Relaxed structures: amorphous Ge27Si22Sb12Se39

A learned potential made each cell by melting and quenching, and DFT then relaxed it at 0 K.

A cell of the glass, with its volume free (27 Ge, 12 Sb, 39 Se and 22 Si atoms), relaxed in r2SCAN+rVV10:
100
Lattice="13.9812 0 0 0 13.9812 0 0 0 13.9812" pbc="T T T"
Se -0.001 12.787 0.115
Se 13.975 3.116 0.304
Si 1.81 4.564 0.334
Ge 3.11 1.003 0.428
Si 3.169 9.253 0.628
Sb 4.167 3.455 0.664
Se 6.758 12.284 0.665
Se 10.299 13.172 0.721
Ge 8.628 8.051 0.788
Ge 7.609 5.836 1.166
Si 5.335 8.419 1.211
Si 1.327 7.856 1.474
Si 12.265 12.32 1.544
Se 7.674 2.039 1.582
Ge 12.082 9.9 1.607
Se 3.189 11.415 1.577
Se 5.415 6.275 2.022
Ge 8.761 11.871 2.055
Si 8.684 3.997 2.24
Sb 11.297 4.325 2.166
Se 1.751 5.78 2.332
Ge 9.702 9.646 2.409
Si 5.392 11.595 2.36
Ge 3.11 0.272 2.882
Se 5.956 9.531 3.141
Se 10.672 6.577 3.431
Sb 0.125 9.139 3.397
Sb 11 1.188 3.483
Se 3.841 2.578 3.568
Si 12.568 13.037 3.744
Se 0.208 2.674 3.856
Se 5.488 13.171 3.996
Ge 0.994 13.307 4.209
Ge 7.977 12.709 4.283
Se 8.178 4.028 4.472
Sb 2.237 10.84 4.451
Si 2.13 2.992 4.976
Sb 9.769 9.524 5.1
Si 9.827 5.424 5.219
Ge 12.378 2.367 5.42
Ge 11.515 11.588 5.37
Sb 9.025 0.846 5.497
Se 2.186 5.16 5.579
Sb 13.203 7.617 5.763
Se 7.788 10.956 5.886
Se 11.6 4.453 6.378
Ge 0.864 0.019 6.609
Se 2.604 1.667 6.758
Se 8.821 6.621 6.811
Ge 12.773 10.069 6.803
Ge 10.895 13.458 6.821
Se 5.419 3.858 6.959
Se 4.006 7.376 7.244
Sb 1.361 10.289 7.235
Si 12.748 0.949 7.34
Si 3.582 5.126 7.391
Sb 1.164 7.556 8.075
Se 4.321 12.944 8.176
Ge 1.976 12.595 8.323
Se 7.601 13.854 8.543
Ge 10.04 5.254 8.588
Se 9.471 9.31 8.899
Si 11.774 9.435 8.879
Si 9.779 13.285 8.861
Se 8.482 3.323 9.029
Si 6.36 4.138 9.056
Se 2.448 4.628 9.315
Se 5.911 9.677 9.322
Se 12.724 7.505 9.523
Ge 2.908 2.174 9.553
Se 6.474 6.345 9.634
Si 12.673 1.585 9.691
Ge 4.356 7.715 9.767
Si 9.795 11.3 9.968
Si 5.06 11.659 9.958
Se 12.579 3.86 10.25
Se 12.071 11.23 10.288
Se 10.765 0.6 10.507
Se 1.25 12.733 10.609
Si 6.9 13.055 10.588
Ge 5.154 2.697 10.662
Ge 0.86 1.235 10.869
Sb 9.252 5.987 11.276
Se 8.437 11.734 11.742
Ge 3.505 12.005 11.793
Si 6.276 0.929 11.936
Si 11.136 4.272 12.069
Se 5.044 4.592 12.258
Se 2.851 9.698 12.375
Se 1.566 6.074 12.566
Ge 7.416 4.794 12.89
Sb 12.49 9.214 12.969
Ge 7.963 2.378 13.164
Se 10.426 2.424 13.236
Ge 10.408 7.513 13.193
Ge 4.741 13.537 13.321
Ge 0.879 1.043 13.381
Se 6.722 8.778 13.427
Si 13.853 7.125 13.774
Ge 11.891 5.687 13.922

A cell of the glass, with its volume free (27 Ge, 12 Sb, 39 Se and 22 Si atoms), relaxed in r2SCAN+rVV10:
100
Lattice="13.886 0 0 0 13.886 0 0 0 13.886" pbc="T T T"
Se 7.42 3.099 0.109
Sb 12.843 1.494 0.223
Ge 3.156 10.961 0.227
Ge 11.413 10.776 0.256
Ge 2.821 1.152 0.752
Ge 1.11 2.959 0.809
Si 9.131 7.936 0.809
Se 9.168 10.2 0.861
Se 11.192 7.055 1.033
Si 9.275 4.073 1.077
Se 6.05 13.173 1.223
Ge 1.124 8.989 1.328
Se 4.921 9.758 1.724
Ge 2.559 12.851 1.937
Ge 11.156 2.69 1.973
Ge 13.188 10.594 1.991
Se 4.318 2.513 2.096
Se 3.576 6.129 2.329
Se 7.596 7.392 2.441
Sb -0.001 13.057 2.583
Ge 3.09 8.442 2.772
Se 12.524 4.468 2.921
Si 8.382 5.283 2.942
Si 5.71 11.633 2.911
Si 0.762 3.567 3.147
Se 8.146 1.07 3.195
Se 13.713 7.459 3.167
Se 6.401 4.454 3.703
Si 12.605 9.357 3.922
Se 7.604 11.077 3.906
Si 4.047 12.961 3.873
Si 4.715 1.34 4.017
Si 2.305 5.184 4.022
Ge 10.335 1.526 4.065
Sb 10.904 12.778 4.352
Si 6.839 2.338 4.53
Se 10.411 9.092 4.464
Sb 10.019 5.768 4.923
Si 1.251 6.999 4.999
Se 2.759 8.742 5.12
Sb 0.518 2.097 5.333
Sb 13.536 13.071 5.451
Ge 5.843 10.595 5.614
Ge 3.184 2.082 5.721
Ge 9.849 3.252 5.814
Se 2.884 12.48 5.835
Se 3.478 4.459 5.867
Se 13.407 10.066 5.977
Se 5.883 6.736 6.444
Si 11.11 9.969 6.513
Se 7.704 2.5 6.644
Sb 13.207 6.539 6.595
Ge 7.31 8.931 6.753
Se 10.118 11.975 6.779
Ge 8.398 6.693 6.926
Se 6.434 12.565 7.021
Ge 13.657 3.962 7.218
Si 4.32 13.121 7.553
Ge 11.322 3.356 7.781
Se 4.138 1.505 7.865
Se 10.849 1.142 8.502
Se 10.845 8.815 8.458
Si 5.453 7.183 8.665
Sb 0.706 0.748 8.945
Se 6.386 9.196 9.03
Ge 13.208 7.993 9.068
Sb 1.532 3.495 9.181
Se 0.395 10.35 9.278
Ge 10.463 4.969 9.436
Ge 8.813 6.874 9.457
Se 3.297 7.04 9.489
Se 3.7 12.01 9.458
Se 6.367 5.476 9.933
Si 12.328 0.882 10.223
Se 9.609 11.803 10.244
Se 7.187 0.887 10.62
Ge 2.334 13.569 10.74
Sb 12.196 6.232 11.091
Si 13.249 11.164 11.095
Si 11.533 12.748 11.119
Ge 0.13 4.258 11.321
Si 4.552 6.191 11.284
Si 7.984 12.827 11.494
Ge 10.236 3.754 11.576
Si 12.338 2.625 11.811
Se 6.438 11.2 11.924
Ge 2.906 9.202 12.032
Se 3.882 4.249 12.2
Sb 4.181 0.843 12.318
Ge 8.674 1.921 12.292
Se 12.351 9.456 12.354
Se 0.961 12.326 12.365
Se 8.469 6.937 12.735
Se 4.9 7.841 12.769
Sb 0.819 7.516 13.014
Ge 1.719 4.921 13.202
Si 4.95 12.394 13.231
Si 10.203 5.498 13.301
Ge 11.257 13.135 13.492
Se 8.871 13.502 13.54

A cell of the glass, with its volume free (27 Ge, 12 Sb, 39 Se and 22 Si atoms), relaxed in r2SCAN+rVV10:
100
Lattice="13.9733 0 0 0 13.9733 0 0 0 13.9733" pbc="T T T"
Se 13.947 2.885 0.089
Ge 8.454 8.297 0.368
Ge 9.749 10.425 0.405
Se 8.215 12.159 0.361
Se 6.069 8.492 0.716
Se 11.568 0.11 0.877
Si 4.107 2.788 0.934
Se 4.649 11.931 1.617
Se 6.23 3.403 1.713
Se 9.618 6.762 1.826
Se 1.231 8.558 1.795
Ge 7.569 1.148 2.01
Se 0.979 12.866 2.153
Se 11.498 10.501 2.286
Sb 1.539 5.94 2.417
Ge 12.636 8.126 2.411
Si 5.616 9.984 2.387
Ge 0.119 2.636 2.525
Ge 13.082 0.29 2.746
Ge 2.594 2.376 2.772
Se 9.448 2.568 2.928
Sb 12.909 4.987 3.149
Se 7.461 10.876 3.299
Si 2.345 0.099 3.532
Se 6.252 6.425 3.604
Si 4.341 12.843 3.707
Si 8.462 7.01 3.766
Se 4.229 9.082 3.973
Ge 6.25 4.084 4.098
Se 6.04 0.327 4.43
Si 10.482 10.529 4.401
Si 8.511 9.253 4.542
Se 9.804 12.725 4.68
Se 13.484 8.448 4.779
Sb 3.663 3.598 4.901
Ge 8.57 3.469 4.963
Ge 12.024 13.6 4.996
Si 4.189 11.029 5.199
Se 9.526 5.733 5.321
Ge 1.493 0.535 5.739
Ge 13.875 4.861 5.694
Sb 2.364 6.006 5.695
Se 11.602 1.846 5.779
Si 12.175 9.944 5.88
Se 2.039 10.701 5.933
Ge 13.846 2.412 6.348
Si 5.4 0.716 6.63
Si 3.303 1.697 6.701
Ge 7.613 9.393 6.741
Si 12.881 12.058 6.718
Sb 5.735 7.379 6.891
Si 5.767 10.986 6.929
Si 1.181 12.512 7.011
Ge 8.706 2.292 7.295
Se 6.269 2.632 7.511
Sb 12.625 6.268 7.842
Ge 11.6 8.845 7.932
Se 5.99 12.994 8.022
Sb 3.109 5.346 8.515
Ge 4.969 9.363 8.495
Ge 7.5 6.83 8.767
Ge 9.191 8.683 8.785
Sb 8.822 4.548 8.872
Sb 0.053 2.365 9.057
Sb 2.902 2.532 9.131
Sb 11.743 12.359 9.074
Se 2.697 9.31 9.217
Se 1.855 12.851 9.183
Ge 13.223 9.955 9.535
Sb 0.795 6.525 9.761
Si 13.809 13.806 9.847
Ge 11.112 5.4 9.895
Se 8.26 10.531 10.261
Si 6.273 9.512 10.49
Ge 10.263 7.593 10.761
Ge 0.208 4.262 11.064
Se 6.45 7.212 11.136
Ge 8.321 3.224 11.169
Se 6.734 13.587 11.22
Se 5.839 3.277 11.315
Si 11.998 9.037 11.509
Si 3.052 9.467 11.466
Se 11.351 1.936 11.57
Se 4.929 10.673 11.926
Ge 11.834 4.375 12.078
Se 0.261 13.689 12.121
Ge 2.006 2.762 12.264
Si 8.544 6.989 12.287
Ge 8.988 13.449 12.329
Si 6.25 1.395 12.47
Se 2.94 7.429 12.547
Se 1.334 10.527 12.562
Se 11.357 10.901 12.685
Se 8.604 4.898 13.038
Se 13.039 7.503 12.986
Si 12.728 1.12 13.151
Si 1.097 8.438 13.458
Se 8.306 1.635 13.596
Se 3.316 4.425 13.579
Se 4.459 0.806 13.816

A cell of the glass, with its volume free (27 Ge, 12 Sb, 39 Se and 22 Si atoms), relaxed in r2SCAN+rVV10:
100
Lattice="13.9246 0 0 0 13.9246 0 0 0 13.9246" pbc="T T T"
Se 7.086 9.818 -0.001
Si 1.46 0.644 0.103
Ge 12.79 4.222 0.128
Se 1.307 4.731 0.545
Sb 4.737 3.56 0.707
Se 13.582 8.104 0.766
Si 3.972 11.911 0.849
Ge 1.675 11.153 0.878
Si 8.73 3.912 0.965
Sb 3.707 7.687 1.166
Se 0.315 13.088 1.425
Ge 3.138 1.558 1.535
Ge 5.256 9.903 1.537
Se 8.573 0.004 1.585
Se 6.886 3.146 2.296
Ge 1.284 9.127 2.38
Se 4.399 13.599 2.391
Se 7.669 6.69 2.515
Se 11.53 2.085 2.674
Si 10.155 4.008 2.834
Se 11.45 5.878 2.84
Sb 3.841 5.342 2.916
Se 1.538 2.562 3.062
Si 9.889 0.613 3.349
Se 9.817 9.473 3.319
Si 6.389 5.135 3.583
Se 13.363 10.168 3.667
Ge 6.22 9.906 3.82
Se 11.018 12.732 4.192
Ge 7.995 8.274 4.301
Se 7.157 12.089 4.342
Se 0.527 5.818 4.616
Si 9.306 11.249 4.609
Si 9.36 3.686 5.019
Si 12.186 5.899 5.024
Se 4.638 1.517 5.142
Si 2.415 2.099 5.061
Se 8.782 1.477 5.19
Se 3.921 7.256 5.434
Sb 2.866 11.57 5.36
Se 0.943 0.45 5.612
Ge 4.592 9.577 5.575
Ge 0.764 9.972 5.585
Si 7.442 4.85 5.735
Ge 1.547 7.607 5.893
Se 12.06 7.818 6.165
Se 11.253 4.184 6.256
Ge 8.325 6.991 6.413
Se 2.455 3.896 6.519
Se 9.315 10.512 6.781
Si 4.351 2.711 7.1
Si 6.348 3.864 7.638
Ge 7.291 11.832 7.625
Ge 10.18 8.008 7.732
Ge 5.714 9.759 7.73
Sb 13.057 10.504 7.685
Si 0.932 0.602 7.899
Si 2.854 11.716 7.972
Se 12.922 1.817 8.06
Ge 6.93 7.769 8.327
Ge 1.905 7.822 8.359
Se 7.375 1.98 8.55
Ge 3.232 1.277 8.678
Ge 0.725 12.344 8.749
Se 10.598 13.03 8.844
Se 4.492 13.138 8.759
Ge 3.575 9.655 8.889
Se 13.853 8.631 9.365
Sb 5.868 5.624 9.524
Si 11.772 0.847 9.788
Se 2.27 5.877 9.828
Ge 13.771 4.979 9.902
Se 10.108 6.138 9.87
Se 7.939 11.206 10.291
Se 10.703 2.801 10.387
Si 7.717 8.847 10.387
Si 8.417 2.731 10.469
Si 10.227 11.656 10.67
Ge 8.116 5.074 10.913
Se 0.77 2.76 10.956
Se 11.299 9.643 11.034
Sb 3.35 2.356 11.14
Ge 0.733 12.689 11.152
Si 9.713 7.964 11.266
Sb 3.638 10.033 11.52
Si 12.735 0.074 11.751
Ge 2.639 7.334 11.857
Se 12.921 5.945 12.049
Se 7.586 1.407 12.127
Ge 5.973 8.707 12.13
Ge 2.675 13.86 12.089
Sb 0.89 10.364 12.361
Sb 4.939 12.547 12.439
Se 10.953 12.728 12.581
Sb 4.949 6.353 12.849
Ge 13.61 1.988 13.048
Ge 7.908 5.773 13.397
Si 0.83 6.673 13.354
Se 9.83 7.331 13.427
Sb 9.641 1.705 13.804

A cell of the glass, with its volume free (27 Ge, 12 Sb, 39 Se and 22 Si atoms), relaxed in r2SCAN+rVV10:
100
Lattice="13.8688 0 0 0 13.8688 0 0 0 13.8688" pbc="T T T"
Ge 6.332 9.771 0
Ge 10.186 3.825 0.423
Se 11.281 11.783 0.434
Se 12.038 2.242 0.534
Se 5.211 0.714 0.593
Si 8.301 6.838 0.754
Si 3.507 4.542 0.881
Si 13.493 11.704 1.102
Se 10.432 6.137 1.19
Se 7.247 11.545 1.449
Se 1.772 8.299 1.464
Si 5.356 8.05 1.576
Ge 4.43 2.565 1.933
Sb 8.274 3.075 2.155
Se 12.126 8.744 2.393
Si 0.276 9.788 2.374
Sb 1.863 1.601 2.484
Ge 13.633 13.713 2.478
Si 11.67 1.314 2.577
Se 3.602 11.441 2.554
Sb 9.228 0.424 2.663
Se 13.408 4.648 2.719
Se 7.135 7.158 2.715
Si 3.447 7.873 3.059
Si 5.8 11.735 3.131
Ge 3.23 5.434 3.209
Ge 2.796 13.352 3.836
Se 6.202 13.739 4.114
Ge 12.431 2.961 4.2
Ge 4.974 3.791 4.163
Si 1.153 4.94 4.29
Se 9.933 11.316 4.278
Si 11.31 9.433 4.389
Ge 0.875 10.239 4.636
Ge 9.129 3.645 4.718
Se 10.047 7.584 4.676
Se 6.408 9.976 4.652
Se 0.595 12.698 4.694
Ge 9.204 1.207 5.249
Si 2.893 8.955 5.168
Sb 1.093 2.482 5.288
Se 0.228 6.452 5.729
Ge 4.347 13.808 5.666
Se 11.4 0.562 5.932
Ge 3.752 2.339 5.901
Se 12.868 9.767 6.027
Sb 6.921 4.363 6.067
Sb 11.3 4.507 6.132
Ge 8.362 10.844 6.052
Ge 4.714 9.909 6.443
Ge 8.966 8.478 6.561
Ge 2.14 7.362 6.849
Ge 7.282 6.812 7.043
Si 4.894 12.141 7.338
Sb 7.628 1.038 7.443
Ge 11.566 2.281 7.639
Ge 3.962 5.93 7.774
Ge 7.316 12.262 7.904
Ge 5.366 7.993 8.033
Sb 0.158 1.345 8.08
Se 10.696 8.37 8.235
Se 10.873 11.972 8.189
Se 1.047 8.731 8.536
Sb 4.048 2.716 8.552
Sb 9.023 5.452 8.643
Se 3.171 12.215 8.866
Si 9.682 1.562 9.018
Sb 1.358 3.64 9.103
Si 10.206 10.222 9.513
Si 3.634 0.395 9.859
Se 7.145 4.197 9.877
Si 10.457 13.436 9.929
Ge 12.517 5.766 9.954
Ge 7.936 10.977 10.089
Se 3.126 6.006 10.212
Sb 6.569 8.018 10.443
Si 1.57 7.749 10.52
Se 5.742 0.014 10.732
Si 8.753 2.856 10.772
Se 10.16 6.29 11.09
Se 12.411 13.727 11.078
Se 12.47 3.563 11.217
Se 11.751 9.804 11.164
Ge 5.709 10.477 11.322
Se 9.035 12.604 11.496
Se 2.186 0.524 11.644
Ge 2.264 2.939 11.652
Si 4.412 7.351 11.656
Se 4.671 3.463 11.846
Se 13.778 6.95 11.761
Si 10.381 4.143 11.855
Se 2.871 9.053 11.895
Si 12.283 11.761 12.238
Si 5.761 1.543 12.425
Se 7.996 1.818 12.706
Se 0.611 11.53 12.922
Se 7.064 5.336 13.411
Se 8.538 8.794 13.502
Se 1.504 4.018 13.705
Ge 4.88 6.31 13.805

A cell of the glass, with its volume free (27 Ge, 12 Sb, 39 Se and 22 Si atoms), relaxed in r2SCAN+rVV10:
100
Lattice="13.8822 0 0 0 13.8822 0 0 0 13.8822" pbc="T T T"
Ge 6.14 11.964 0.074
Ge 9.572 6.621 0.17
Se 4.343 4.317 0.516
Ge 0.708 11.495 0.456
Ge 10.287 4.25 0.628
Si 4.823 2.022 0.717
Ge 1.909 6.978 0.941
Se 11.97 8.605 1.273
Se 0.951 2.971 1.525
Ge 3.503 8.783 1.515
Si 1.884 13.265 1.595
Si 2.387 4.69 1.667
Sb 6.005 7.843 1.885
Se 8.778 0.474 2.191
Ge 0.064 7.802 2.448
Sb 12.854 11.569 2.512
Ge 5.851 11.884 2.461
Se 9.035 6.911 2.657
Se 10.823 3.345 2.817
Si 5.516 1.835 2.938
Ge 3.518 12.21 2.993
Se 0.237 13.825 3.073
Se 6.985 3.644 3.177
Si 10.62 8.486 3.167
Se 13.001 5.728 3.297
Se 9.453 10.558 3.262
Si 6.852 13.856 3.317
Si 8.884 2.372 3.456
Ge 2.748 9.993 3.532
Se 2.784 5.259 3.926
Sb 6.721 9.853 3.938
Se 3.703 1.836 4.363
Sb 0.266 9.69 4.368
Si 0.675 4.916 4.772
Ge 9.571 5.661 4.922
Ge 3.97 13.377 5.109
Se 0.031 2.759 5.206
Se 11.623 12.767 5.285
Se 4.177 9.398 5.443
Sb 11.586 7.617 5.472
Si 9.968 11.248 5.499
Si 7.453 0.208 5.56
Se 9.203 1.704 5.63
Se 7.71 7.218 5.643
Se 1.96 12.567 6.3
Se 8.05 12.042 6.469
Se 0.521 5.747 6.93
Si 10.402 9.453 6.925
Sb 5.423 0.765 7.115
Si 3.28 10.899 7.058
Si 13.361 3.7 7.227
Se 7.206 3.978 7.456
Ge 12.915 12.897 7.485
Se 3.406 3.593 7.611
Se 11.123 3.86 7.559
Si 7.342 6.267 7.621
Se 2.079 9.243 8.043
Ge 12.188 10.574 8.024
Se 5.181 6.814 8.116
Ge 11.286 6.289 8.286
Se 5.023 11.787 8.264
Si 5.213 4.551 8.436
Ge 8.399 9.24 8.373
Se 0.426 2.226 8.78
Sb 10.862 0.089 9.121
Sb 7.491 0.856 9.216
Se 8.845 6.881 9.276
Se 12.92 9.169 9.842
Ge 2.593 3.447 10.049
Si 1.19 9.974 10.048
Se 1.249 12.246 10.241
Se 3.602 1.121 10.389
Ge 12.489 1.827 10.38
Si 8.911 10.603 10.39
Se 12.326 5.884 10.455
Se 5.406 4.265 10.716
Ge 5.025 11.551 10.73
Ge 7.365 12.478 10.692
Si 5.681 1.948 10.816
Se 9.279 3.506 10.903
Sb 4.996 8.833 10.877
Sb 11.15 11.941 11.095
Si 11.511 3.895 11.177
Si 2.465 8.932 11.776
Ge 13.674 12.424 12.186
Se 8.88 9.348 12.377
Si 13.332 0.899 12.451
Se 1.436 6.993 12.45
Ge 1.357 2.426 12.94
Ge 3.951 12.409 12.872
Si 7.751 13.358 12.903
Ge 6.651 1.671 13.029
Ge 8.374 3.467 13.147
Se 12.362 4.048 13.321
Sb 6.46 9.385 13.329
Se 7.408 5.67 13.383
Ge 2.722 10.363 13.631
Sb 10.148 12.552 13.692
Ge 2.959 0.694 13.802
Se 11.482 0.914 13.854
